Relaxed structures: amorphous SiO2/HfO2 with an oxide layer of 75% Na and 25% Nb

Each slab has the added oxide between SiO2 below and HfO2 above. Learned potentials melted, quenched and relaxed it. DFT then relaxed only its middle, for up to 12 steps.

A slab (Hf24Na6Nb2O104Si24), relaxed in r2SCAN:
160
Lattice="10.5 0 0 0 10.5 0 0 0 29" pbc="T T F"
O 8.751 1.072 5.428
O 0.899 1.515 5.545
O 9.747 3.645 5.636
O 7.981 8.925 5.706
O 6.188 0.344 5.906
O 9.071 6.394 5.912
O 3.649 1.097 5.96
Si 9.928 2.061 6.016
Si 7.746 10.481 6.145
O 7.373 4.471 6.285
Si 8.949 4.845 6.417
Si 2.13 1.106 6.544
Si 8.864 7.868 6.587
O 10.311 8.581 6.666
Si 5.07 1.144 6.758
O 5.533 2.681 6.925
O 1.906 10.106 7.12
Si 6.373 3.944 7.435
O 9.815 1.931 7.645
O 2.064 2.247 7.677
O 8.029 0.079 7.751
O 5.334 5.141 7.776
Si 0.784 9.171 7.803
O 9.45 4.824 7.974
O 8.181 7.773 8.072
O 4.922 0.519 8.258
O 1.421 7.861 8.489
Si 9.256 0.728 8.584
O 7.304 3.575 8.729
O 10.433 10.126 8.815
O 3.167 4.187 8.925
Si 4.35 5.271 9.045
Si 2.384 2.801 9.14
O 3.718 6.763 9.124
Si 8.516 4.496 9.26
Si 7.96 7.459 9.605
Si 2.316 7.33 9.732
Si 4.699 0.918 9.807
O 3.312 1.742 9.934
O 7.989 5.878 9.858
O 8.826 1.06 10.082
O 1.133 3.103 10.091
O 6.567 7.931 10.285
O 9.144 8.213 10.394
O 5.886 1.76 10.514
O 9.187 3.72 10.463
O 5.036 4.972 10.501
O 1.398 6.277 10.564
O 4.627 10.03 10.568
O 2.651 8.441 10.842
Si 0.056 3.428 11.232
Si 9.139 0.949 11.662
Si 3.797 9.217 11.668
Si 6.398 7.711 11.896
Si 9.236 8.461 11.988
Si 6.314 1.982 12.073
O 10.297 2.039 12.062
Si 5.49 4.903 12.07
Si 0.929 6.202 12.128
O 0.341 4.659 12.229
O 9.708 10.013 12.193
O 6.419 3.582 12.309
O 6.496 6.166 12.33
O 7.769 1.329 12.393
O 4.958 8.278 12.356
O 10.226 7.292 12.516
O 7.718 8.38 12.617
O 3.065 10.15 12.731
O 5.306 1.29 13.102
O 4.401 4.967 13.234
O 2.002 6.357 13.261
Na 0.753 1.496 14.058
Nb 3.792 0.732 14.191
O 2.999 2.303 14.438
Hf 3.429 6.004 14.724
Na 10.363 5.573 14.845
O 3.587 7.958 14.904
O 10.414 3.223 15.2
Na 6.667 4.592 15.213
O 1.939 10.4 15.18
Na 6.475 7.857 15.628
O 4.545 10.41 15.637
O 8.299 6.177 15.791
O 1.966 5.501 15.999
O 4.99 5.894 16.048
Na 2.118 3.307 16.141
Nb 2.641 9.002 16.144
O 8.361 2.01 16.568
Si 9.682 2.959 16.552
O 1.206 7.982 16.637
O 9.601 4.307 17.524
Na 4.92 0.836 17.67
O 0.115 2.181 17.711
Hf 8.362 6.007 17.656
O 3.472 7.456 17.709
O 3.006 2.163 17.819
O 6.709 4.681 17.855
Hf 1.71 6.287 17.905
O 2.965 9.966 17.87
O 6.913 10.188 17.873
O 10.34 10.149 18.021
Hf 8.572 0.673 18.108
Hf 5.062 6.064 18.128
O 6.885 7.376 18.057
O 3.323 4.933 18.19
Hf 1.577 0.936 18.437
O 9.927 7.072 18.415
O 5.193 2.372 19.306
O 8.414 2.175 19.41
Hf 3.421 3.344 19.405
Hf 6.586 8.902 19.42
Hf 6.776 3.521 19.508
Hf 10.259 3.547 19.474
Hf 3.375 8.701 19.465
Hf 10.441 8.695 19.451
O 1.18 4.922 19.563
O 1.673 7.587 19.555
O 5.011 7.522 19.667
O 1.505 2.315 19.893
O 5.125 4.837 19.946
O 8.563 4.789 19.933
O 8.54 9.704 19.864
O 4.984 10.047 19.907
O 1.555 10.067 19.981
O 3.274 3.639 21.575
O 6.775 3.64 21.573
O 10.282 3.646 21.577
O 3.276 8.891 21.57
O 6.78 8.889 21.571
O 10.274 8.896 21.572
O 3.277 0.917 21.767
O 6.779 0.916 21.766
O 10.277 0.924 21.763
O 3.277 6.166 21.769
O 6.779 6.166 21.767
O 10.279 6.172 21.766
Hf 1.527 5.053 22.061
Hf 5.027 5.053 22.058
Hf 8.529 5.055 22.057
Hf 1.525 10.305 22.053
Hf 5.027 10.303 22.054
Hf 8.529 10.304 22.056
Hf 3.276 2.388 23.158
Hf 6.778 2.388 23.156
Hf 10.278 2.39 23.158
Hf 3.278 7.639 23.155
Hf 6.779 7.639 23.156
Hf 10.278 7.642 23.156
O 1.528 3.683 23.537
O 5.026 3.681 23.53
O 8.525 3.682 23.528
O 1.526 8.934 23.525
O 5.027 8.932 23.527
O 8.526 8.932 23.531
O 1.525 1.24 23.582
O 5.028 1.24 23.581
O 8.529 1.241 23.584
O 1.528 6.493 23.585
O 5.028 6.491 23.581
O 8.529 6.491 23.584

A slab (Hf24Na6Nb2O104Si24), relaxed in r2SCAN:
160
Lattice="10.5 0 0 0 10.5 0 0 0 29" pbc="T T F"
O 8.5 3.417 5.133
O 6.526 1.433 5.651
Si 7.221 2.867 6.052
O 3.839 0.305 6.221
O 5.876 3.805 6.265
Si 9.366 3.855 6.522
Si 5.399 0.698 6.617
O 0.466 3.497 6.742
O 9.153 5.465 6.675
O 6.089 9.77 6.885
O 1.533 9.385 7.072
Si 2.679 0.043 7.369
O 8.234 2.994 7.405
O 3.312 3.668 7.365
O 7.688 7.738 7.463
O 1.906 1.447 7.6
Si 4.943 3.433 7.576
Si 1.785 3.06 7.667
O 5.182 1.82 7.808
Si 8.811 6.591 7.795
O 10.291 7.312 7.988
Si 6.584 8.789 8.053
Si 1.046 8.331 8.251
O 2.461 7.602 8.694
O 5.242 8.067 8.675
O 3.459 9.999 8.715
O 5.672 4.279 8.756
O 8.081 5.749 8.993
O 7.314 9.8 9.101
O 1.367 3.552 9.164
Si 3.756 8.474 9.246
O 0.505 9.265 9.465
Si 7.069 4.616 9.634
O 8.155 3.453 10.011
Si 2.05 4.111 10.544
O 2.404 5.699 10.506
Si 7.521 10.196 10.654
O 3.619 8.101 10.841
O 10.229 1.671 10.87
O 3.414 3.368 10.921
Si 10.356 8.959 10.898
O 6.452 5.14 11.025
O 7.727 1.239 11.068
Si 8.801 2.459 11.099
O 8.82 9.368 11.128
O 10.475 7.44 11.371
O 6.294 9.665 11.541
O 2.413 1.313 11.588
Si 3.097 6.695 11.58
Si 0.888 1.036 11.843
O 0.982 3.925 11.757
O 0.725 9.914 11.854
O 4.723 1.09 12.243
Si 3.722 2.386 12.262
O 4.402 6.057 12.259
Si 5.572 4.904 12.394
O 9.064 3.321 12.479
Na 6.246 7.681 12.598
O 5.029 3.451 12.688
O 2.055 7.072 12.773
Si 10.414 4.138 12.949
Na 2.717 9.469 12.913
Si 5.593 10.412 12.865
Si 0.392 7.143 12.953
O 10.191 5.695 13.229
O 0.552 1.272 13.434
O 6.564 5.544 13.518
O 4.779 9.283 13.6
O 6.893 0.451 13.748
O 2.89 2.538 13.73
Na 9.283 10.175 13.778
O 10.462 8.235 13.988
Si 1.472 2.216 14.441
O 0.501 3.568 14.38
O 7.23 7.887 14.825
Si 6.96 1.079 15.261
O 7.084 2.714 15.266
O 4.891 4.453 15.298
Nb 6.654 6.277 15.313
Na 5.04 9.046 15.76
O 1.545 1.534 15.883
Na 9.379 8.405 15.919
O 8.244 0.446 16.003
O 5.466 0.935 15.961
Na 9.289 3.576 16
O 8.183 5.643 16.246
O 5.089 6.836 16.184
Nb 5.455 3.175 16.334
O 3.989 2.498 17.469
O 6.105 4.441 17.677
Hf 1.296 0.854 17.795
O 10.032 2.059 17.755
O 10.261 7.326 17.806
O 10.223 10.026 17.77
O 6.735 2.01 17.911
O 10.286 4.784 17.943
O 2.997 7.453 17.856
O 3.178 10.32 17.863
O 3.095 4.943 17.953
O 6.617 9.909 17.979
Hf 8.432 0.79 18.134
Hf 4.759 6.235 18.109
O 6.766 6.999 18.113
Hf 5.013 0.776 18.224
Hf 8.618 6.133 18.22
Hf 1.442 6.153 18.374
O 1.61 2.337 19.152
Hf 10.226 3.368 19.366
Hf 3.311 3.503 19.36
Hf 3.117 8.835 19.384
Hf 10.226 8.758 19.413
Hf 6.665 3.396 19.462
Hf 6.701 8.565 19.455
O 4.839 7.631 19.578
O 4.943 2.244 19.739
O 8.453 2.3 19.657
O 8.338 4.814 19.746
O 8.556 7.587 19.692
O 1.405 7.568 19.798
O 1.392 10.141 19.775
O 8.489 10.093 19.816
O 1.44 4.794 19.912
O 4.946 4.863 19.858
O 4.873 10.081 19.885
O 3.178 3.696 21.526
O 6.674 3.7 21.529
O 10.18 3.704 21.524
O 3.179 8.948 21.517
O 6.679 8.951 21.521
O 10.178 8.953 21.525
O 3.18 0.975 21.72
O 6.681 0.979 21.714
O 10.18 0.98 21.712
O 3.178 6.222 21.713
O 6.68 6.226 21.716
O 10.178 6.23 21.723
Hf 1.426 5.111 22.008
Hf 4.929 5.107 22.007
Hf 8.43 5.114 22.01
Hf 1.429 10.362 22.003
Hf 4.931 10.361 22.004
Hf 8.43 10.363 22.004
Hf 3.179 2.445 23.11
Hf 6.68 2.445 23.11
Hf 10.181 2.447 23.106
Hf 3.18 7.695 23.101
Hf 6.68 7.698 23.105
Hf 10.18 7.7 23.11
O 1.428 1.296 23.532
O 4.932 1.298 23.531
O 8.43 1.297 23.532
O 1.425 3.739 23.482
O 4.925 3.74 23.486
O 8.431 3.739 23.48
O 1.431 6.549 23.534
O 4.929 6.549 23.527
O 8.427 6.55 23.538
O 1.431 8.99 23.476
O 4.928 8.99 23.475
O 8.429 8.992 23.478

A slab (Hf24Na6Nb2O104Si24), relaxed in r2SCAN:
160
Lattice="10.5 0 0 0 10.5 0 0 0 28" pbc="T T F"
O 1.021 2.878 5.08
O 8.848 3.365 5.059
O 9.662 0.844 5.21
O 3.728 3.622 5.245
O 8.934 8.699 5.207
O 1.872 5.429 5.266
O 8.555 5.945 5.289
O 5.6 1.878 5.548
O 6.349 4.383 5.541
Si 10.038 2.383 5.599
Si 2.183 3.877 5.675
Si 7.954 4.515 5.806
O 3.03 7.819 5.894
Si 8.817 10.15 5.942
Si 5.149 3.364 5.993
Si 9.135 7.288 6.008
O 4.617 9.996 6.062
O 7.244 10.468 6.058
Si 1.817 6.752 6.221
O 0.26 7.228 6.186
Si 5.798 0.552 6.438
Si 4.233 8.568 6.728
O 5.679 7.827 6.924
O 10.024 2.492 7.227
O 2.139 3.711 7.296
O 8.171 4.303 7.421
O 8.223 7.359 7.367
O 9.385 9.998 7.443
O 4.959 3.397 7.621
O 2.187 6.271 7.733
O 5.723 0.973 8.02
Si 6.803 7.678 8.092
Si 9.48 3.697 8.169
O 3.749 8.803 8.242
O 1.15 9.013 8.24
O 0.044 4.913 8.272
Si 1.66 4.864 8.328
Si 10.202 9.527 8.724
Si 5.208 2.287 8.816
O 6.805 9.056 8.937
O 6.593 6.559 9.239
Si 2.463 8.921 9.169
O 0.051 0.509 9.38
O 3.829 1.976 9.641
O 9.328 2.954 9.611
O 8.02 0.657 9.831
O 9.251 8.765 9.78
O 2.204 4.914 9.86
O 6.244 2.759 9.951
O 2.433 10.259 10.008
Si 9.436 1.395 10.116
O 2.408 7.643 10.146
Si 7.815 9.57 10.095
O 4.481 5.868 10.474
Si 2.913 6.211 10.608
Si 3.19 0.955 10.74
Si 6.071 6.187 10.719
O 6.864 4.879 11.217
Si 6.465 3.313 11.478
O 4.28 0.143 11.621
O 7.382 9.352 11.601
O 9.764 1.229 11.699
O 2.206 1.814 11.694
Na 3.268 3.752 11.678
O 6.16 7.142 12.023
O 2.541 6.064 12.165
O 7.745 2.698 12.276
O 5.225 3.22 12.46
Si 8.961 1.889 12.972
O 3.341 8.499 13.064
Si 4.044 9.996 13.101
Nb 6.804 8.547 13.311
Na 5.552 5.29 13.449
Si 2.704 7.033 13.494
Hf 1.47 1.643 13.583
O 10.181 2.71 13.65
O 5.576 9.999 13.667
O 3.172 0.5 13.979
O 8.373 0.832 14.046
O 8.418 8.627 14.141
O 1.25 7.066 14.201
Na 6.069 1.821 14.274
O 3.716 6.234 14.444
O 0.618 0.068 14.453
O 5.931 7.689 14.74
O 2.113 2.92 14.924
Hf 9.46 10.058 15.26
O 6.162 5.289 15.534
Na 10.063 3.121 15.842
O 7.739 3.038 15.885
Hf 0.912 6.776 16.135
Hf 4.758 6.851 16.104
Na 2.6 10.478 16.068
O 10.197 8.359 16.353
O 2.621 7.709 16.481
Hf 2.738 3.338 16.734
Nb 7.354 4.567 16.705
O 9.618 0.829 16.821
O 4.131 1.818 16.754
O 9.115 5.365 16.87
O 1.117 4.818 16.981
O 3.902 5.026 16.955
O 4.649 8.591 17.346
O 7.861 8.627 17.61
O 1.567 2.137 17.782
Na 7.722 1.656 17.875
O 6.05 6.503 17.904
O 6.44 3.78 18.208
O 0.908 7.057 18.326
O 1.052 9.748 18.349
Hf 2.664 8.351 18.424
Hf 9.736 8.475 18.412
O 6.179 0.181 18.498
Hf 0.096 1.116 18.564
Hf 4.578 1.303 18.591
Hf 10.244 5.079 18.555
Hf 6.217 8.668 18.565
Hf 4.901 5.033 18.697
O 9.518 3.189 18.907
O 3.841 3.239 19.098
O 3.535 10.193 19.12
O 3.642 6.728 19.185
O 9.043 6.65 19.168
O 9.105 10.27 19.203
O 10.309 1.47 20.739
O 10.31 4.965 20.743
O 10.31 8.471 20.741
O 5.062 1.473 20.758
O 5.06 4.971 20.758
O 5.062 8.467 20.757
O 2.534 1.469 20.945
O 7.781 1.466 20.942
O 2.535 4.965 20.948
O 7.78 4.968 20.936
O 2.537 8.47 20.947
O 7.781 8.466 20.933
Hf 3.652 3.217 21.244
Hf 8.899 3.218 21.221
Hf 3.653 6.719 21.241
Hf 8.9 6.717 21.22
Hf 3.65 10.22 21.24
Hf 8.898 10.217 21.22
Hf 1.057 1.467 22.329
Hf 6.317 1.465 22.34
Hf 1.062 4.964 22.331
Hf 6.317 4.967 22.337
Hf 1.061 8.468 22.328
Hf 6.319 8.464 22.335
O 5.023 3.221 22.717
O 10.267 3.216 22.695
O 5.021 6.718 22.717
O 10.268 6.718 22.695
O 5.021 10.22 22.712
O 10.265 10.223 22.694
O 2.209 3.214 22.765
O 7.465 3.218 22.753
O 2.208 6.717 22.757
O 7.466 6.717 22.751
O 2.207 10.217 22.761
O 7.465 10.211 22.754

A slab (Hf24Na6Nb2O104Si24), relaxed in r2SCAN:
160
Lattice="10.5 0 0 0 10.5 0 0 0 29" pbc="T T F"
O 0.058 4.29 5.342
O 0.013 8.662 5.334
O 9.067 2.102 5.45
O 8.322 10.027 5.412
O 1.52 6.485 5.584
O 8.272 7.332 5.607
O 6.614 1.457 5.731
O 2.605 4.09 5.707
O 2.578 8.879 5.673
O 8.034 4.657 5.804
Si 9.26 3.594 6.011
Si 9.034 8.709 5.983
Si 8.101 0.973 6.086
Si 1.323 4.971 6.081
Si 1.286 8.006 6.062
O 4.821 10.1 6.097
O 4.25 2.17 6.191
O 4.728 7.453 6.228
O 4.949 4.838 6.529
Si 3.943 8.838 6.524
Si 5.319 1.043 6.587
Si 3.852 3.66 6.619
Si 8.076 6.075 6.611
Si 5.199 6.271 7.233
O 6.773 6.34 7.495
O 9.481 3.463 7.628
O 9.126 8.83 7.608
O 8.233 0.871 7.709
O 1.112 4.947 7.709
O 9.29 6.03 7.692
O 1.049 8.034 7.674
O 3.565 8.89 8.102
O 5.707 0.946 8.177
O 3.523 3.583 8.179
Si 10.117 4.784 8.332
Si 10.39 8.672 8.61
O 4.507 6.543 8.681
Si 7.152 0.854 8.928
O 0.24 10.197 8.939
O 1.491 1.993 8.956
Si 3.881 7.933 9.341
Si 2.754 2.926 9.448
O 7.64 2.132 9.817
Si 0.803 0.834 9.901
O 9.958 4.755 9.905
O 10.134 7.771 9.905
O 7.336 10.111 9.989
O 3.898 2.027 10.13
Na 5.527 4.763 10.173
O 2.505 7.888 10.203
O 4.924 8.723 10.287
O 2.268 3.978 10.588
O 10.1 1.541 10.697
O 7.43 5.565 10.819
O 1.779 10.46 10.93
Si 8.633 2.124 11.099
Si 8.868 5.057 11.109
Si 2.128 8.936 11.408
Si 9.985 7.717 11.517
Si 4.608 2.093 11.609
Si 7.656 9.836 11.577
O 5.922 2.919 11.681
Si 4.874 9.449 11.745
O 8.814 3.545 11.836
O 4.747 0.519 11.947
O 8.904 8.872 11.873
O 4.042 5.387 11.974
O 9.672 6.219 12.02
O 8.141 0.863 12.147
Si 2.941 4.266 12.082
O 0.897 8.226 12.193
O 6.372 9.162 12.301
O 3.453 8.9 12.392
O 3.46 2.768 12.614
Na 6.193 4.803 12.817
O 1.821 4.652 13.247
Na 3.019 6.831 13.417
O 0.172 2.196 13.624
Hf 9.078 0.889 14.218
Nb 0.972 3.509 14.563
O 7.874 9.873 14.564
O 5.513 4.384 14.985
Na 4.31 2.416 15.086
O 8.193 2.218 15.243
O 10.461 0.079 15.284
O 4.011 6.768 15.342
O 10.068 4.366 15.413
O 6.66 7.344 15.609
O 2.086 2.799 15.869
Na 10.007 6.65 15.961
Nb 5.609 5.797 16.087
O 1.353 8.062 16.198
Hf 7.244 9.115 16.208
O 5.747 10.456 16.496
Hf 8.702 3.449 16.736
Hf 2.895 6.96 16.935
O 9.082 8.569 16.94
Hf 0.441 9.627 16.873
O 7.397 5.001 16.975
O 1.497 5.524 17.14
O 2.11 0.132 17.371
O 10.354 1.997 17.596
O 4.523 5.713 17.61
O 4.055 1.802 17.944
Hf 2.001 2.114 17.948
Hf 5.983 1.115 18.016
O 7.66 2.245 17.976
O 3.53 8.351 18.193
O 7.697 10.25 18.295
O 9.385 4.31 18.478
O 7.007 7.37 18.695
Hf 0.636 5.354 18.871
Hf 9.147 1.185 19.031
Hf 7.821 5.538 19.005
O 9.625 6.816 18.972
O 10.198 9.939 18.969
Hf 3.432 10.117 19.018
Hf 8.604 8.518 19.086
O 1.569 3.595 19.42
O 5.337 0.101 19.588
Na 4.553 6.898 19.599
O 2.003 0.932 19.669
O 6.646 4.094 19.694
O 1.763 6.596 19.906
O 7.888 1.24 20.671
O 10.344 1.754 20.807
O 2.921 9.394 20.867
O 10.257 5.03 21.009
O 7.949 6.087 21.089
O 8.121 8.918 21.145
O 4.532 5.301 21.205
O 5.437 8.675 21.287
Hf 1.325 0.124 21.486
Hf 1.04 3.47 21.451
Hf 6.024 3.783 21.472
Hf 6.466 0.021 21.554
O 5.329 1.861 21.627
Hf 0.932 6.731 21.708
O 0.474 8.7 21.823
O 2.353 2.021 21.978
Hf 6.603 7.204 22.234
Hf 9.023 1.706 22.397
O 7.657 3.201 22.518
O 1.968 4.926 22.457
Hf 8.812 5.014 22.614
Hf 3.811 8.841 22.689
O 6.534 5.277 22.92
O 2.515 7.254 22.916
Hf 9.196 8.984 22.855
O 10.344 0.256 23.007
O 10.12 3.394 23.039
Hf 3.822 5.514 23.02
O 7.846 0.162 23.062
Hf 3.939 1.611 23.06
O 9.895 6.674 23.1
O 2.617 10.403 23.219
O 5.13 10.422 23.18
O 4.269 3.561 23.535
O 4.9 7.227 23.453
O 7.662 7.962 23.627

A slab (Hf24Na6Nb2O104Si24), relaxed in r2SCAN:
160
Lattice="10.5 0 0 0 10.5 0 0 0 28" pbc="T T F"
O 4.976 3.59 5.02
O 7.311 4.863 5.071
O 5.118 6.359 5.08
O 6.064 8.851 5.132
O 5.819 0.955 5.221
O 8.697 2.614 5.326
O 8.28 0.032 5.352
O 0.345 1.408 5.398
O 3.318 1.573 5.498
Si 5.746 4.946 5.536
O 3.46 8.271 5.735
Si 4.845 2.131 5.772
O 9.864 5.05 5.829
Si 5.002 7.804 5.81
Si 6.719 10.214 5.757
Si 9.296 1.217 5.902
Si 8.514 4.124 5.883
Si 1.825 1.175 6.076
O 1.703 10.051 6.082
O 1.164 7.209 6.287
Si 2.095 8.552 6.562
Si 0.31 5.913 6.861
O 5.679 4.941 7.169
O 5.481 2.404 7.282
O 1.847 2.175 7.364
O 7.958 3.794 7.38
O 5.318 7.782 7.41
O 6.62 9.999 7.394
O 9.252 0.925 7.531
O 1.253 4.799 7.593
Si 6.4 3.652 7.853
O 9.771 6.56 7.886
O 2.117 8.838 8.16
Si 1.799 3.466 8.342
Si 5.643 9.071 8.343
O 8.858 8.914 8.56
O 4.357 10.012 8.661
Si 9.188 0.07 8.921
O 0.566 2.927 9.232
Si 9.341 7.467 9.193
O 3.081 3.701 9.27
O 6.617 3.293 9.434
Si 3.059 9.269 9.357
O 6.334 8.866 9.733
O 8.145 1.062 9.777
O 0.044 10.417 9.762
O 3.617 7.838 9.9
Na 5.173 1.331 10.041
O 8.033 6.979 10.14
O 0.135 7.31 10.216
O 2.393 10.254 10.408
Si 7.753 2.552 10.458
O 9.085 3.529 10.69
Si 0.125 3.009 10.761
Si 2.949 3.864 10.911
Si 6.845 7.878 10.875
Si 0.92 0.09 11.236
O 3.66 5.297 11.155
Si 3.849 6.892 11.187
O 1.362 3.941 11.378
O 5.48 7.07 11.423
O 0.073 1.575 11.51
O 3.764 2.665 11.579
Si 0.676 7.649 11.722
O 7.067 2.326 11.856
O 5.099 0.073 12.02
O 2.39 7.323 11.994
O 0.322 9.193 11.967
O 7.417 8.705 12.118
O 1.821 0.459 12.644
Na 8.726 0.962 12.876
Hf 3.593 1.052 12.915
O 0.172 6.682 12.914
Na 5.64 3.664 13.086
Na 8.101 6.493 13.215
Hf 6.019 9.582 13.49
Hf 2.045 6.2 13.945
O 4.032 6.201 13.898
O 6.111 7.789 14.206
O 4.1 9.998 14.326
O 3.688 2.386 14.377
O 6.561 5.267 14.439
O 1.859 4.365 14.485
O 7.21 0.232 14.583
Si 5.454 6.392 14.746
O 1.741 7.739 15.111
Na 10.046 8.478 15.608
Hf 2.652 9.413 15.591
O 1.112 0.023 15.773
Nb 2.982 3.377 15.828
Na 8.13 3.98 15.851
O 4.592 4.291 16.196
Si 7.176 0.35 16.257
O 5.045 6.865 16.269
O 6.892 1.898 16.646
O 8.645 10.239 16.747
O 6.068 9.823 16.824
O 1.633 2.47 16.947
O 9.735 2.576 17.019
O 2.095 4.976 16.996
O 4.027 2.041 17.057
O 9.701 5.41 17.062
Hf 0.055 0.734 17.404
O 3.29 8.98 17.381
Hf 5.639 3.253 17.549
Nb 0.339 3.987 17.713
Hf 5.403 8.116 17.688
O 6.973 4.669 17.823
O 0.225 9.042 17.797
O 7.31 7.659 18.16
Hf 8.429 5.695 18.69
Hf 8.847 9.019 18.688
O 1.561 0.508 18.751
Hf 3.001 1.897 18.814
Hf 2.94 5.534 18.791
O 1.723 7.037 18.985
Hf 2.021 8.945 18.965
O 4.386 3.766 19.112
O 4.417 7.122 19.14
O 9.477 0.337 19.191
O 1.696 3.838 19.154
O 9.617 4.109 19.212
O 4.228 0.431 19.285
O 9.566 7.284 19.303
O 3.092 2.073 20.868
O 8.343 2.069 20.867
O 3.095 5.566 20.863
O 8.342 5.571 20.863
O 3.092 9.082 20.86
O 8.341 9.081 20.859
O 0.368 2.071 21.066
O 5.618 2.068 21.057
O 0.365 5.568 21.06
O 5.616 5.564 21.063
O 0.365 9.073 21.056
O 5.614 9.067 21.06
Hf 4.499 0.318 21.349
Hf 4.505 7.316 21.35
Hf 9.752 7.321 21.347
Hf 9.749 0.321 21.351
Hf 4.499 3.815 21.354
Hf 9.751 3.818 21.354
Hf 7.083 2.065 22.449
Hf 1.837 5.568 22.445
Hf 7.087 5.565 22.448
Hf 1.836 9.073 22.444
Hf 7.088 9.07 22.445
Hf 1.836 2.07 22.454
O 3.125 0.321 22.822
O 8.374 0.318 22.824
O 3.127 3.82 22.826
O 8.375 3.82 22.823
O 3.129 7.322 22.815
O 8.379 7.322 22.816
O 0.683 0.318 22.878
O 5.932 0.318 22.874
O 0.687 3.822 22.88
O 5.935 3.814 22.879
O 0.69 7.321 22.868
O 5.94 7.316 22.875

A slab (Hf24Na6Nb2O104Si24), relaxed in r2SCAN:
160
Lattice="10.5 0 0 0 10.5 0 0 0 30" pbc="T T F"
O 4.485 0.013 5.477
O 4.401 7.62 5.54
O 4.502 2.638 6.024
O 2.312 8.982 6.117
Si 3.951 9.093 6.076
O 3.802 5.15 6.219
Si 5.057 1.201 6.474
O 6.688 1.162 6.639
Si 4.222 6.594 6.821
O 2.048 3.235 6.852
Si 3.596 3.694 6.868
O 0.42 6.954 7.254
Si 1.615 8.083 7.327
O 8.996 0.065 7.526
O 10.227 4.294 7.477
O 4.698 9.013 7.54
O 5.656 6.439 7.563
O 2.917 7.122 7.736
O 8.428 6.353 7.753
Si 7.608 0.792 7.955
O 4.47 0.941 7.992
Si 0.862 3.185 7.952
Si 9.959 5.845 7.993
O 0.477 1.61 8.135
O 0.916 9.347 8.128
Si 10.395 0.1 8.389
O 4.059 3.789 8.415
Si 6.963 6.134 8.455
O 6.933 4.547 8.746
Si 5.059 10.08 8.688
O 8.03 2.126 8.827
O 6.671 10.283 8.854
O 1.39 3.783 9.379
O 10.03 6.199 9.619
Si 7.354 3.305 9.682
Si 3.045 4.141 9.706
O 9.954 0.104 9.938
O 7.32 6.905 9.88
O 4.443 9.624 10.12
O 3.377 5.568 10.222
O 6.095 2.725 10.513
O 8.649 3.792 10.546
Si 8.837 6.89 10.532
O 3.397 2.968 10.812
Na 1.965 7.078 10.8
O 9.345 8.334 11
Si 9.474 9.924 11.306
Si 4.809 2.527 11.492
Si 4.102 9.939 11.718
O 4.486 1.007 11.893
O 8.809 6.04 11.925
O 2.467 9.716 11.854
Si 8.931 4.409 11.995
O 8.128 10.493 11.959
Na 4.526 5.941 12.336
O 0.084 10.229 12.414
Na 1.628 2.357 12.45
O 10.35 4.006 12.678
O 5.06 3.499 12.755
O 2.476 6.359 12.784
O 7.725 3.885 12.912
O 4.679 9.037 12.9
Si 1.452 9.799 13.156
Si 7.889 0.213 13.589
O 6.327 0.398 13.764
O 1.136 8.366 13.898
O 8.633 1.619 14.027
Na 9.314 7.42 14.049
Si 1.836 6.829 14.115
O 1.833 0.476 14.168
Si 8.011 3.069 14.292
Si 0.156 4.246 14.331
Si 5.1 3.598 14.398
O 0.535 5.823 14.481
O 8.559 9.525 14.475
O 4.962 5.158 14.742
O 1.185 3.12 14.753
O 3.968 2.624 14.918
Hf 5.167 9.644 14.88
O 6.558 3.053 15.001
O 9.158 4.004 14.997
O 2.724 7.045 15.443
O 5.482 7.827 15.528
Hf 2.442 1.722 15.774
O 3.757 10.488 15.986
O 8.595 7.414 16.218
O 6.672 10.287 16.181
Hf 4.419 6.372 16.323
Na 1.693 9.016 16.305
Na 7.729 5.25 16.383
Nb 8.331 9.212 16.552
O 10.086 5.542 17.218
O 2.271 3.262 17.31
O 1.631 0.725 17.393
O 7.656 3.172 17.394
O 5.178 4.616 17.375
O 8.602 0.576 17.477
Hf 6.619 1.453 17.465
O 10.173 9.011 17.524
O 4.566 1.997 17.6
O 2.79 5.593 17.708
O 4.901 7.099 18.237
O 7.723 8.549 18.249
Nb 3.887 3.735 18.329
Hf 0.984 4.761 18.302
O 2.794 8.865 18.265
Hf 3.651 0.115 18.447
Hf 9.357 7.016 18.421
Hf 10.396 0.41 18.52
O 5.642 10.298 18.467
O 7.659 5.83 18.614
Hf 8.193 3.672 19.175
Hf 3.038 7.15 19.167
O 9.836 2.32 19.31
O 1.021 6.649 19.306
O 7.028 1.663 19.525
O 9.765 4.982 19.68
Hf 6.014 6.115 19.718
O 4.069 5.203 19.825
Hf 7.151 9.9 19.76
O 1.684 3.645 19.902
O 9.188 10.033 19.959
O 4.209 2.701 20.058
O 6.526 4.057 20.147
O 1.137 0.518 20.176
O 3.836 0.084 20.389
O 6.658 8.136 20.542
O 9.391 7.501 20.609
O 3.69 7.628 20.943
Hf 0.439 2.31 21.076
Hf 5.85 2.303 21.337
Hf 3.139 4.036 21.39
Hf 0.039 5.866 21.474
Hf 10.389 9.313 21.554
O 6.611 0.227 21.678
O 6.496 6.004 21.673
O 2.066 5.597 21.823
Hf 2.97 0.506 22.058
O 10.159 3.931 22.104
Hf 7.832 7.549 22.139
O 10.118 0.763 22.2
O 2.217 2.434 22.23
O 4.851 4.058 22.332
O 7.639 2.638 22.395
O 1.684 9.561 22.361
O 0.598 7.472 22.609
Hf 2.689 7.63 22.613
O 8.895 5.971 22.845
O 8.774 9.229 22.756
O 4.686 1.249 22.881
Hf 8.408 0.887 23.316
O 3.806 9.363 23.313
Hf 5.725 9.814 23.295
Hf 5.493 5.771 23.355
Hf 8.532 4.014 23.53
O 6.291 7.842 23.465
O 3.739 6.503 23.857
O 6.878 4.772 24.329
O 9.13 2.358 24.434
O 6.965 0.195 24.485
